Relaxed structures from a DFT study of the reaction N-H* + N-Hf(NMe2)3* → (N)2Hf(NMe2)2* + HNMe2 (later ligand exchange; following N-H* + Hf(NMe2)4 → N-Hf(NMe2)3* + HNMe2; the grafted Hf is bonded to one NH and one NH2 of the surface) on β-Si3N4(0001) with 6.0 NH2 and 6.0 NH per nm²

They can include metastable forms and reference structures, such as a clean host or a free molecule. Learned potentials proposed many of the starting structures, and made any amorphous part.

A slab (C4H55HfN71Si45), relaxed in r2SCAN+rVV10 with the first 60 atoms held:
176
Lattice="13.1581 0 0 -6.5791 11.3953 0 0 0 25" pbc="T T F"
H 10.907 0.976 6
H 6.859 1.361 6
H 1.971 1.461 6
H 4.328 4.775 6
H 0.28 5.159 6
H 8.55 5.26 6
H -2.251 8.573 6
H 6.859 8.958 6
H 1.971 9.058 6
H 4.546 1.866 6.36
H -0.657 2.727 6.36
H 9.269 3.005 6.359
H -2.033 5.664 6.36
H 5.922 6.525 6.36
H 2.689 6.803 6.359
H 4.546 9.463 6.36
H -0.657 10.323 6.36
H -3.89 10.602 6.359
N 8.772 0 7.197
Si 10.487 0.212 7.197
Si 7.731 1.379 7.197
Si 1.52 2.207 7.197
N -0.203 2.392 7.197
N 4.609 2.426 7.197
N 8.752 2.779 7.197
N 2.193 3.798 7.197
Si 3.908 4.011 7.197
Si 1.152 5.177 7.197
Si 8.099 6.006 7.197
N -1.97 6.225 7.197
N 6.376 6.191 7.197
N 2.173 6.577 7.197
N -4.386 7.597 7.197
Si -2.672 7.809 7.197
Si 7.731 8.975 7.197
Si 1.52 9.804 7.197
N -0.203 9.989 7.197
N 4.609 10.023 7.197
N -4.406 10.375 7.197
N 4.386 0 8.649
N 10.985 1.02 8.649
N 1.97 1.372 8.649
N 6.783 1.406 8.649
Si 5.059 1.591 8.649
Si -1.152 2.42 8.649
Si 9.251 3.586 8.649
N -2.193 3.799 8.649
N 4.406 4.818 8.649
N 0.203 5.205 8.649
N 8.549 5.171 8.649
Si -1.52 5.389 8.649
Si 5.427 6.218 8.649
Si 2.672 7.384 8.649
N 4.386 7.597 8.649
N -2.173 8.617 8.649
N 1.97 8.969 8.649
N 6.782 9.003 8.649
Si 5.059 9.188 8.649
Si -1.152 10.017 8.649
Si -3.908 11.183 8.649
N 8.767 0.001 10.124
Si 10.487 0.197 10.097
Si 7.736 1.393 10.103
Si 1.51 2.212 10.096
N -0.215 2.392 10.086
N 4.617 2.413 10.096
N 8.756 2.796 10.096
N 2.194 3.801 10.143
Si 3.916 3.999 10.102
Si 1.158 5.192 10.109
Si 8.086 6.008 10.101
N -1.958 6.212 10.099
N 6.36 6.189 10.094
N 2.18 6.593 10.096
N -4.385 7.598 10.13
Si -2.663 7.797 10.105
Si 7.739 8.986 10.103
Si 1.505 9.806 10.101
N -0.219 9.987 10.094
N 4.619 10.01 10.094
N -4.395 10.387 10.096
N 10.974 1.007 11.544
N 1.971 1.375 11.541
Si -1.179 2.408 11.528
N 6.794 1.423 11.558
Si 5.074 1.584 11.557
Si 9.242 3.609 11.557
N -2.196 3.803 11.647
N 4.409 4.802 11.556
N 0.219 5.215 11.567
N 8.538 5.185 11.557
Si -1.5 5.389 11.566
Si 5.419 6.211 11.558
Si 2.669 7.409 11.555
N 4.389 7.601 11.649
N -2.167 8.6 11.559
N 1.958 8.982 11.555
N 6.802 9.022 11.56
Si 5.082 9.188 11.557
Si -1.159 10.002 11.558
Si -3.905 11.192 11.557
N -2.189 11.392 11.652
N -0.161 2.393 12.886
N 4.546 2.451 12.934
N 8.747 2.735 12.939
N 6.437 6.238 12.929
N 2.165 6.542 12.937
N -0.151 10.014 12.937
N 4.57 10.058 12.935
Si 10.481 0.233 13.015
Si 7.723 1.368 13.021
Si 1.532 2.17 13.002
Si 3.91 4.036 13.027
Si 8.13 6.023 13.019
N -1.985 6.259 12.955
Si -2.665 7.829 13.032
Si 7.731 8.976 13.028
Si 1.544 9.811 13.022
N -4.423 10.361 12.956
Si 1.126 5.196 13.051
N 8.774 0.008 13.182
N 2.185 3.799 13.226
N -4.373 7.614 13.184
H 9.5 2.701 13.625
H -0.581 2.948 13.626
H 2.908 6.511 13.634
H 6.095 6.914 13.611
H 4.164 9.428 13.625
H -0.505 10.67 13.631
H 4.185 1.83 13.655
H -2.361 5.633 13.665
H -3.698 10.36 13.671
N 10.91 1.126 14.43
N 6.722 1.305 14.432
N 4.374 4.952 14.399
N 8.685 5.191 14.431
N -2.229 8.731 14.44
N 6.727 8.894 14.433
N 2.107 8.987 14.432
H 5.353 5.182 14.488
N 1.905 1.652 14.592
H 6.089 2.076 14.59
H 8.356 4.246 14.571
N 0.386 5.017 14.58
H 1.787 8.043 14.593
H -1.246 8.897 14.597
H 6.067 9.645 14.572
H 11.879 1.288 14.669
H 1.603 0.722 14.862
H -0.307 5.68 14.901
H 10.378 0.872 15.25
H 7.214 1.061 15.28
H 3.949 4.681 15.283
H 8.621 5.731 15.282
H -2.685 8.418 15.286
H 7.224 8.682 15.288
H 2.08 9.536 15.28
Hf 1.371 3.45 15.557
H -1.823 4.068 16.004
H 3.956 2.191 16.727
N -0.223 2.924 16.722
H 10.852 2.567 16.797
C -1.582 3.395 16.828
N 2.845 3.963 16.886
H 4.92 3.614 17.157
C 3.945 3.119 17.305
H 1.944 5.813 17.306
H 3.704 5.81 17.477
H -0.526 1.019 17.606
C 2.795 5.206 17.63
H 1.136 1.616 17.667
C 0.086 1.928 17.728
H -1.752 3.929 17.777
H 3.876 2.857 18.372
H -0.08 2.306 18.749
H 2.692 5.033 18.711

A slab (C4H55HfN71Si45), relaxed in r2SCAN+rVV10 with the first 60 atoms held:
176
Lattice="13.1581 0 0 -6.5791 11.3953 0 0 0 25" pbc="T T F"
H 10.907 0.976 6
H 6.859 1.361 6
H 1.971 1.461 6
H 4.328 4.775 6
H 0.28 5.159 6
H 8.55 5.26 6
H -2.251 8.573 6
H 6.859 8.958 6
H 1.971 9.058 6
H 4.546 1.866 6.36
H -0.657 2.727 6.36
H 9.269 3.005 6.359
H -2.033 5.664 6.36
H 5.922 6.525 6.36
H 2.689 6.803 6.359
H 4.546 9.463 6.36
H -0.657 10.323 6.36
H -3.89 10.602 6.359
N 8.772 0 7.197
Si 10.487 0.212 7.197
Si 7.731 1.379 7.197
Si 1.52 2.207 7.197
N -0.203 2.392 7.197
N 4.609 2.426 7.197
N 8.752 2.779 7.197
N 2.193 3.798 7.197
Si 3.908 4.011 7.197
Si 1.152 5.177 7.197
Si 8.099 6.006 7.197
N -1.97 6.225 7.197
N 6.376 6.191 7.197
N 2.173 6.577 7.197
N -4.386 7.597 7.197
Si -2.672 7.809 7.197
Si 7.731 8.975 7.197
Si 1.52 9.804 7.197
N -0.203 9.989 7.197
N 4.609 10.023 7.197
N -4.406 10.375 7.197
N 4.386 0 8.649
N 10.985 1.02 8.649
N 1.97 1.372 8.649
N 6.783 1.406 8.649
Si 5.059 1.591 8.649
Si -1.152 2.42 8.649
Si 9.251 3.586 8.649
N -2.193 3.799 8.649
N 4.406 4.818 8.649
N 0.203 5.205 8.649
N 8.549 5.171 8.649
Si -1.52 5.389 8.649
Si 5.427 6.218 8.649
Si 2.672 7.384 8.649
N 4.386 7.597 8.649
N -2.173 8.617 8.649
N 1.97 8.969 8.649
N 6.782 9.003 8.649
Si 5.059 9.188 8.649
Si -1.152 10.017 8.649
Si -3.908 11.183 8.649
N 8.768 0.001 10.125
Si 10.488 0.198 10.097
Si 7.737 1.393 10.102
Si 1.51 2.212 10.097
N -0.215 2.391 10.086
N 4.616 2.413 10.094
N 8.757 2.796 10.095
N 2.194 3.802 10.144
Si 3.916 4 10.102
Si 1.157 5.192 10.109
Si 8.086 6.009 10.101
N -1.958 6.211 10.1
N 6.36 6.191 10.093
N 2.179 6.594 10.097
N -4.385 7.598 10.129
Si -2.664 7.797 10.104
Si 7.738 8.987 10.103
Si 1.505 9.806 10.101
N -0.219 9.987 10.094
N 4.618 10.01 10.095
N -4.395 10.387 10.096
N 10.975 1.008 11.544
N 1.974 1.376 11.541
Si -1.174 2.407 11.532
N 6.793 1.422 11.556
Si 5.073 1.583 11.555
Si 9.244 3.607 11.556
N -2.194 3.801 11.65
N 4.411 4.804 11.554
N 0.218 5.216 11.568
N 8.54 5.184 11.555
Si -1.501 5.388 11.566
Si 5.418 6.214 11.556
Si 2.667 7.407 11.558
N -2.166 8.599 11.559
N 1.956 8.981 11.556
N 6.801 9.025 11.561
Si 5.079 9.19 11.56
Si -1.159 10.001 11.557
Si -3.905 11.192 11.556
N -2.188 11.391 11.649
N 4.386 7.602 11.652
N -0.152 2.39 12.891
N 4.548 2.45 12.93
N 8.744 2.734 12.938
N 6.438 6.243 12.924
N 2.161 6.542 12.943
N -0.154 10.015 12.938
N 4.568 10.062 12.939
Si 10.475 0.238 13.014
Si 7.72 1.368 13.02
Si 1.544 2.171 13.005
Si 3.917 4.036 13.025
Si 8.13 6.025 13.015
N -1.988 6.256 12.958
Si -2.665 7.829 13.032
Si 7.731 8.978 13.028
Si 1.54 9.811 13.021
N -4.42 10.362 12.957
Si 1.125 5.191 13.051
N 8.77 0.008 13.181
N 2.191 3.804 13.225
N -4.373 7.615 13.182
H 9.5 2.694 13.62
H -0.565 2.961 13.623
H 2.909 6.507 13.635
H 6.094 6.915 13.609
H 4.159 9.433 13.629
H -0.505 10.678 13.628
H 4.181 1.833 13.651
H -2.389 5.63 13.655
H -3.685 10.345 13.662
N 10.898 1.149 14.419
N 6.72 1.304 14.43
N 4.394 4.944 14.396
N 8.682 5.191 14.425
N -2.232 8.735 14.438
N 6.73 8.895 14.434
N 2.101 8.985 14.431
H 5.374 5.174 14.473
H 11.87 1.313 14.634
N 1.951 1.672 14.592
H 6.08 2.07 14.584
H 8.363 4.241 14.554
N 0.368 4.996 14.577
H 1.781 8.038 14.578
H -1.249 8.907 14.593
H 6.068 9.645 14.575
H -0.394 5.603 14.849
H 1.74 0.725 14.885
H 10.394 0.875 15.251
H 7.214 1.068 15.28
H 3.976 4.668 15.282
H 8.607 5.723 15.281
H -2.684 8.417 15.285
H 7.229 8.684 15.287
H 2.047 9.528 15.281
Hf 1.384 3.461 15.565
H 0.065 0.534 16.543
N 0.007 2.607 16.804
H 2.197 6.214 16.812
N 2.786 4.203 16.866
H 11.694 1.142 17.197
C -0.372 1.282 17.209
H 3.565 2.28 17.191
H 3.89 5.971 17.252
H 4.729 3.587 17.446
H -0.242 4.627 17.364
C 2.875 5.559 17.365
H -1.698 3.648 17.525
C 3.672 3.301 17.571
C -0.603 3.625 17.636
H -0.039 1.057 18.236
H 2.616 5.618 18.433
H 3.465 3.282 18.652
H -0.372 3.482 18.703

A slab (C4H55HfN71Si45), relaxed in r2SCAN+rVV10 with the first 60 atoms held:
176
Lattice="13.1581 0 0 -6.5791 11.3953 0 0 0 25" pbc="T T F"
H 10.907 0.976 6
H 6.859 1.361 6
H 1.971 1.461 6
H 4.328 4.775 6
H 0.28 5.159 6
H 8.55 5.26 6
H -2.251 8.573 6
H 6.859 8.958 6
H 1.971 9.058 6
H 4.546 1.866 6.36
H -0.657 2.727 6.36
H 9.268 3.005 6.359
H -2.033 5.664 6.36
H 5.922 6.525 6.36
H 2.69 6.803 6.359
H 4.546 9.463 6.36
H -0.657 10.323 6.36
H -3.89 10.602 6.359
N 8.772 0 7.197
Si 10.487 0.212 7.197
Si 7.731 1.378 7.197
Si 1.52 2.207 7.197
N -0.203 2.392 7.197
N 4.609 2.426 7.197
N 8.752 2.779 7.197
N 2.193 3.798 7.197
Si 3.908 4.011 7.197
Si 1.152 5.177 7.197
Si 8.099 6.006 7.197
N -1.97 6.225 7.197
N 6.376 6.19 7.197
N 2.173 6.577 7.197
N -4.386 7.597 7.197
Si -2.672 7.809 7.197
Si 7.731 8.975 7.197
Si 1.52 9.804 7.197
N -0.203 9.989 7.197
N 4.609 10.023 7.197
N -4.406 10.375 7.197
N 4.386 0 8.649
N 10.985 1.02 8.649
N 1.97 1.372 8.649
N 6.782 1.406 8.649
Si 5.059 1.591 8.649
Si -1.152 2.42 8.649
Si 9.251 3.586 8.649
N -2.193 3.798 8.649
N 4.406 4.818 8.649
N 0.203 5.205 8.649
N 8.549 5.171 8.649
Si -1.52 5.39 8.649
Si 5.427 6.218 8.649
Si 2.672 7.384 8.649
N 4.386 7.597 8.649
N -2.173 8.617 8.649
N 1.97 8.969 8.649
N 6.782 9.003 8.649
Si 5.059 9.188 8.649
Si -1.152 10.017 8.649
Si -3.908 11.183 8.649
N 8.767 0.002 10.125
Si 10.487 0.198 10.097
Si 7.736 1.393 10.103
Si 1.509 2.212 10.097
N -0.216 2.392 10.086
N 4.617 2.412 10.096
N 8.757 2.796 10.096
N 2.194 3.801 10.144
Si 3.916 3.999 10.103
Si 1.157 5.192 10.11
Si 8.086 6.008 10.102
N -1.957 6.213 10.1
N 6.36 6.188 10.094
N 2.18 6.593 10.097
N -4.385 7.597 10.128
Si -2.663 7.798 10.105
Si 7.739 8.986 10.103
Si 1.505 9.806 10.101
N -0.219 9.988 10.095
N 4.618 10.011 10.094
N -4.395 10.386 10.096
N 10.974 1.008 11.544
N 1.971 1.375 11.542
Si -1.179 2.409 11.528
N 6.793 1.424 11.559
Si 5.073 1.584 11.558
Si 9.243 3.608 11.557
N -2.196 3.804 11.649
N 4.409 4.802 11.557
N 0.219 5.216 11.569
N 8.539 5.184 11.557
Si -1.499 5.391 11.568
Si 5.418 6.211 11.557
Si 2.669 7.408 11.555
N 4.388 7.601 11.649
N -2.168 8.601 11.559
N 1.958 8.982 11.555
N 6.801 9.021 11.559
Si 5.081 9.188 11.557
Si -1.159 10.002 11.559
Si -3.906 11.192 11.557
N -2.189 11.392 11.653
N -0.16 2.393 12.886
N 4.547 2.451 12.935
N 8.748 2.734 12.94
N 6.437 6.237 12.927
N 2.165 6.542 12.937
N -0.151 10.014 12.938
N 4.572 10.06 12.935
Si 10.481 0.234 13.016
Si 7.723 1.368 13.022
Si 1.532 2.169 13.004
Si 3.91 4.036 13.027
Si 8.13 6.022 13.018
N -1.982 6.263 12.958
Si -2.666 7.832 13.033
Si 7.729 8.975 13.026
Si 1.544 9.811 13.022
N -4.426 10.36 12.956
Si 1.127 5.196 13.053
N 8.775 0.008 13.183
N 2.186 3.798 13.228
N -4.373 7.612 13.182
H 9.501 2.701 13.625
H -0.582 2.945 13.626
H 2.908 6.515 13.636
H 6.094 6.915 13.608
H 4.169 9.43 13.628
H -0.503 10.673 13.63
H 4.182 1.829 13.653
H -2.359 5.637 13.668
H -3.695 10.351 13.666
N 10.915 1.128 14.428
N 6.723 1.304 14.432
N 4.377 4.953 14.398
N 8.683 5.189 14.43
N -2.242 8.746 14.438
N 6.727 8.883 14.432
N 2.109 8.988 14.433
H 5.356 5.184 14.482
N 1.904 1.648 14.593
H 6.087 2.073 14.59
H 8.353 4.244 14.569
N 0.389 5.016 14.582
H 1.787 8.046 14.599
H -1.26 8.914 14.602
H 6.076 9.639 14.59
H 11.887 1.27 14.665
H 1.631 0.708 14.857
H -0.304 5.677 14.906
H 10.384 0.878 15.251
H 7.215 1.061 15.281
H 3.957 4.684 15.284
H 8.617 5.728 15.282
H -2.706 8.439 15.282
H 7.221 8.639 15.279
H 2.088 9.542 15.278
Hf 1.38 3.449 15.561
H -1.802 4.022 15.909
H 3.98 2.177 16.681
H 10.876 2.594 16.829
N -0.2 2.972 16.767
C -1.569 3.432 16.797
N 2.862 3.938 16.888
H 4.942 3.597 17.128
C 3.972 3.093 17.276
H 1.94 5.762 17.373
H 3.702 5.78 17.522
H -1.765 4.05 17.689
C 2.804 5.159 17.667
H -0.539 1.194 17.873
H 1.132 1.775 17.882
C 0.086 2.101 17.891
H 3.916 2.812 18.339
H 2.716 4.952 18.743
H -0.092 2.602 18.855

A slab (C4H55HfN71Si45), relaxed in r2SCAN+rVV10 with the first 60 atoms held:
176
Lattice="13.1581 0 0 -6.5791 11.3953 0 0 0 25" pbc="T T F"
H 10.907 0.976 6
H 6.859 1.361 6
H 1.971 1.461 6
H 4.328 4.775 6
H 0.28 5.159 6
H 8.55 5.26 6
H -2.251 8.573 6
H 6.859 8.958 6
H 1.971 9.058 6
H 4.546 1.866 6.36
H -0.657 2.727 6.36
H 9.268 3.005 6.359
H -2.033 5.664 6.36
H 5.922 6.525 6.36
H 2.69 6.803 6.359
H 4.546 9.463 6.36
H -0.657 10.323 6.36
H -3.89 10.602 6.359
N 8.772 0 7.197
Si 10.487 0.212 7.197
Si 7.731 1.378 7.197
Si 1.52 2.207 7.197
N -0.203 2.392 7.197
N 4.609 2.426 7.197
N 8.752 2.779 7.197
N 2.193 3.798 7.197
Si 3.908 4.011 7.197
Si 1.152 5.177 7.197
Si 8.099 6.006 7.197
N -1.97 6.225 7.197
N 6.376 6.19 7.197
N 2.173 6.577 7.197
N -4.386 7.597 7.197
Si -2.672 7.809 7.197
Si 7.731 8.975 7.197
Si 1.52 9.804 7.197
N -0.203 9.989 7.197
N 4.609 10.023 7.197
N -4.406 10.375 7.197
N 4.386 0 8.649
N 10.985 1.02 8.649
N 1.97 1.372 8.649
N 6.782 1.406 8.649
Si 5.059 1.591 8.649
Si -1.152 2.42 8.649
Si 9.251 3.586 8.649
N -2.193 3.798 8.649
N 4.406 4.818 8.649
N 0.203 5.205 8.649
N 8.549 5.171 8.649
Si -1.52 5.39 8.649
Si 5.427 6.218 8.649
Si 2.672 7.384 8.649
N 4.386 7.597 8.649
N -2.173 8.617 8.649
N 1.97 8.969 8.649
N 6.782 9.003 8.649
Si 5.059 9.188 8.649
Si -1.152 10.017 8.649
Si -3.908 11.183 8.649
N 8.77 0.004 10.12
Si 10.49 0.2 10.098
Si 7.739 1.393 10.1
Si 1.508 2.205 10.11
N -0.218 2.387 10.096
N 4.617 2.412 10.094
N 8.757 2.796 10.097
N 2.193 3.798 10.122
Si 3.91 3.996 10.087
Si 1.155 5.185 10.102
Si 8.089 6.007 10.103
N -1.972 6.208 10.097
N 6.364 6.194 10.094
N 2.181 6.589 10.099
N -4.387 7.598 10.126
Si -2.669 7.796 10.103
Si 7.739 8.988 10.104
Si 1.505 9.812 10.098
N -0.221 9.984 10.097
N 4.619 10.011 10.095
N -4.401 10.393 10.102
Si 5.075 1.571 11.548
N 4.411 4.816 11.529
N 0.201 5.211 11.545
Si 2.67 7.418 11.545
N 10.977 1.002 11.55
N 1.969 1.388 11.569
N 6.793 1.411 11.552
Si -1.165 2.4 11.555
Si 9.242 3.601 11.562
N 8.533 5.178 11.561
Si -1.513 5.385 11.562
Si 5.424 6.215 11.556
N 4.39 7.601 11.65
N -2.179 8.594 11.56
N 1.969 8.994 11.55
N 6.8 9.012 11.56
Si 5.083 9.187 11.555
Si -1.17 9.993 11.558
Si -3.92 11.202 11.57
N 10.962 3.794 11.66
N -2.196 11.386 11.654
N -0.156 2.373 12.931
N 4.572 2.45 12.924
N 8.739 2.722 12.942
Si 3.89 4.005 12.944
N 2.122 6.574 12.92
N -0.163 9.989 12.938
N 4.569 10.052 12.934
Si 10.47 0.223 13.012
Si 7.716 1.355 13.019
Si 1.106 5.207 13.019
Si 8.112 6.006 13.029
N 6.409 6.191 12.953
N -1.977 6.257 12.959
Si -2.678 7.82 13.033
Si 7.723 8.969 13.032
Si 1.53 9.805 13.017
N -4.442 10.361 12.966
Si 1.544 2.204 13.054
N 2.183 3.846 13.083
N 8.77 7.598 13.179
N 2.189 11.391 13.175
H 4.122 1.853 13.62
H 9.493 2.685 13.627
H 4.225 9.415 13.647
H -0.511 10.648 13.633
H -0.529 2.981 13.655
H -2.347 5.631 13.672
H 6.069 6.849 13.653
H -3.728 10.375 13.692
H 2.559 6.903 13.769
N 10.909 1.109 14.423
N 6.716 1.257 14.423
N 8.681 5.18 14.436
N -2.259 8.728 14.441
N 6.718 8.876 14.44
N 4.267 4.581 14.547
N 2.049 8.983 14.462
H 11.895 1.234 14.596
N 2.105 1.859 14.625
H 6.009 1.958 14.577
H 8.37 4.231 14.58
N 0.471 4.98 14.584
H -1.28 8.903 14.612
H 6.117 9.67 14.615
H 5.226 4.396 14.817
H 4.084 5.55 14.786
H 1.488 8.202 14.775
H -0.247 5.573 14.977
H 1.878 0.989 15.089
H 2.192 9.616 15.238
H 10.43 0.834 15.269
H 7.189 0.999 15.277
H 8.631 5.718 15.289
H -2.728 8.429 15.285
H 7.229 8.633 15.279
Hf 1.968 3.859 15.551
H -0.837 2.772 15.861
H -0.36 1.362 16.835
C -0.434 2.465 16.827
N 2.857 5.187 16.911
H 4.868 4.593 17.042
N 0.827 3.113 17.085
H 0.926 5.974 17.211
H 4.602 6.321 17.344
C 4.175 5.311 17.481
H 2.245 7.121 17.517
H -1.183 2.739 17.588
C 1.939 6.066 17.61
C 1.221 2.933 18.464
H 4.166 5.128 18.569
H 1.334 1.867 18.72
H 2.173 3.427 18.66
H 1.886 5.842 18.689
H 0.469 3.345 19.155
